Relaxed structures: R32 Ni3Se2(10-11) on Fm-3m HoS(100)

4 cells of Ni3Se2(10-11) on 5 of HoS(100), with [01-1-1] along [01-3]; the film is strained by +3.6% and +2.4% in the plane and −2.6% along its normal. The learned potential PET-MAD placed the film on the substrate, for up to three pairs of terminations. DFT then relaxed up to 6 Å on each side of the interface, with the rest of the substrate held and the rest of the film rigid, and the same atoms of each slab alone.

The interface (25 Ho, 36 Ni, 25 S and 24 Se atoms), relaxed in r2SCAN+rVV10:
110
Lattice="3.8588 7.7177 0 -7.7177 3.8588 0 0 0 38.4" pbc="T T F"
S -1.93 1.932 7.028
S -5.789 5.791 7.028
S -1.93 5.791 7.028
S 1.929 5.791 7.028
S -1.93 9.649 7.028
Ho 0 0.002 7.342
Ho -3.859 3.86 7.342
Ho 0 3.86 7.342
Ho -3.859 7.719 7.342
Ho 0 7.719 7.342
Ho -1.929 1.929 9.905
Ho -5.788 5.788 9.905
Ho -1.929 5.788 9.905
Ho 1.929 5.788 9.905
Ho -1.929 9.647 9.905
S -0.001 0.001 9.977
S -3.86 3.86 9.977
S -0.001 3.86 9.977
S -3.86 7.719 9.977
S -0.001 7.719 9.977
Ho 0 0 12.694
S -1.929 1.929 12.694
Ho -3.859 3.859 12.694
Ho 0 3.859 12.694
S -5.788 5.788 12.694
S -1.929 5.788 12.694
S 1.929 5.788 12.694
Ho -3.859 7.718 12.694
Ho 0 7.718 12.694
S -1.929 9.647 12.694
Ho -1.936 1.939 15.439
Ho -5.807 5.797 15.44
Ho 1.908 5.765 15.432
Ho -1.937 9.645 15.383
S -3.865 3.867 15.474
S -0.017 3.854 15.475
Ho -1.927 5.776 15.502
S -3.863 7.707 15.482
S -0.008 7.71 15.525
S 3.843 7.713 15.493
S -1.963 9.647 17.988
S -1.974 1.967 18.125
S -5.779 5.725 18.118
S 1.937 5.756 18.106
Ho 0.029 3.861 18.271
S -2.004 5.789 18.343
Ho 3.788 7.712 18.481
Ho -0.045 7.731 18.77
Ho -3.896 7.748 19.035
Ho -3.921 3.709 19.063
Ni -1.746 5.61 20.687
Se 1.766 7.583 20.889
Se -0.338 3.664 20.998
Se -2.183 9.333 20.99
Ni 0.145 9.408 21.049
Se -4.311 5.617 21.064
Ni -5.691 7.496 21.089
Ni -3.602 11.162 21.077
Ni 0.642 5.643 21.833
Ni -3.266 7.505 21.949
Ni -1.271 1.718 21.997
Ni -5.141 3.613 21.958
Se -1.301 6.546 22.931
Ni -3.194 5.088 23.013
Se -3.208 2.714 23.096
Ni 0.585 3.174 23.101
Se -7.07 4.647 23.095
Ni 2.513 7.05 23.072
Se -5.199 8.562 23.076
Ni -1.339 8.928 23.102
Se -0.461 3.688 25.1
Se -4.275 5.609 25.063
Ni -1.851 5.608 25.08
Ni -5.719 7.522 25.103
Se 1.457 7.531 25.089
Ni 0.054 9.444 25.116
Se -2.392 9.459 25.095
Ni -3.81 11.376 25.114
Ni -1.388 1.713 26.12
Ni -5.247 3.643 26.12
Ni 0.541 5.572 26.12
Ni -3.318 7.501 26.12
Se -3.292 2.734 27.142
Ni 0.537 3.182 27.137
Se -7.151 4.664 27.142
Ni -3.321 5.111 27.137
Se -1.363 6.593 27.142
Ni 2.467 7.04 27.137
Se -5.221 8.523 27.142
Ni -1.392 8.97 27.137
Ni -1.884 5.602 29.148
Ni -5.743 7.532 29.148
Ni 0.046 9.461 29.148
Ni -3.813 11.39 29.148
Se -0.538 3.625 29.153
Se -4.397 5.554 29.153
Se 1.392 7.484 29.153
Se -2.467 9.413 29.153
Ni -1.471 1.637 30.221
Ni -5.33 3.566 30.221
Ni 0.458 5.496 30.221
Ni -3.401 7.425 30.221
Ni 0.567 2.95 31.025
Ni -3.292 4.88 31.025
Ni 2.497 6.809 31.025
Ni -1.362 8.739 31.025
Se -3.455 2.582 31.321
Se -7.313 4.512 31.321
Se -1.525 6.441 31.321
Se -5.384 8.371 31.321

The strained slab of R32 Ni3Se2(10-11) alone (36 Ni and 24 Se atoms), relaxed in r2SCAN+rVV10:
60
Lattice="3.8588 7.7177 0 -7.7177 3.8588 0 0 0 24" pbc="T T F"
Se -0.239 3.63 6.799
Se -4.098 5.56 6.799
Se 1.69 7.489 6.799
Se -2.169 9.419 6.799
Ni -1.738 5.411 7.076
Ni -5.597 7.34 7.076
Ni 0.191 9.27 7.076
Ni -3.668 11.2 7.076
Ni -1.254 1.692 7.887
Ni -5.113 3.622 7.887
Ni 0.675 5.551 7.887
Ni -3.184 7.481 7.887
Se -3.192 2.731 8.962
Ni 0.572 3.177 8.951
Se -7.051 4.66 8.962
Ni -3.286 5.106 8.951
Se -1.262 6.59 8.962
Ni 2.502 7.035 8.951
Se -5.121 8.519 8.962
Ni -1.357 8.965 8.951
Se -0.449 3.674 10.974
Se -4.308 5.604 10.974
Ni -1.863 5.592 10.982
Ni -5.722 7.522 10.982
Se 1.48 7.533 10.974
Se -2.379 9.463 10.974
Ni 0.066 9.451 10.982
Ni -3.793 11.381 10.982
Ni -1.374 1.71 12.002
Ni -5.233 3.64 12.002
Ni 0.555 5.569 12.002
Ni -3.304 7.498 12.002
Se -3.278 2.731 13.024
Ni 0.551 3.178 13.019
Se -7.137 4.661 13.024
Ni -3.307 5.108 13.019
Se -1.349 6.59 13.024
Ni 2.481 7.037 13.019
Se -5.208 8.519 13.024
Ni -1.378 8.967 13.019
Se -0.524 3.622 15.035
Se -4.383 5.551 15.035
Ni -1.87 5.599 15.03
Ni -5.729 7.528 15.03
Se 1.405 7.481 15.035
Se -2.453 9.41 15.035
Ni 0.06 9.458 15.03
Ni -3.799 11.387 15.03
Ni -1.457 1.634 16.103
Ni -5.316 3.563 16.103
Ni 0.472 5.493 16.103
Ni -3.387 7.422 16.103
Ni 0.581 2.947 16.907
Ni -3.278 4.877 16.907
Ni 2.51 6.806 16.907
Ni -1.348 8.735 16.907
Se -3.441 2.579 17.203
Se -7.3 4.509 17.203
Se -1.511 6.438 17.203
Se -5.37 8.368 17.203
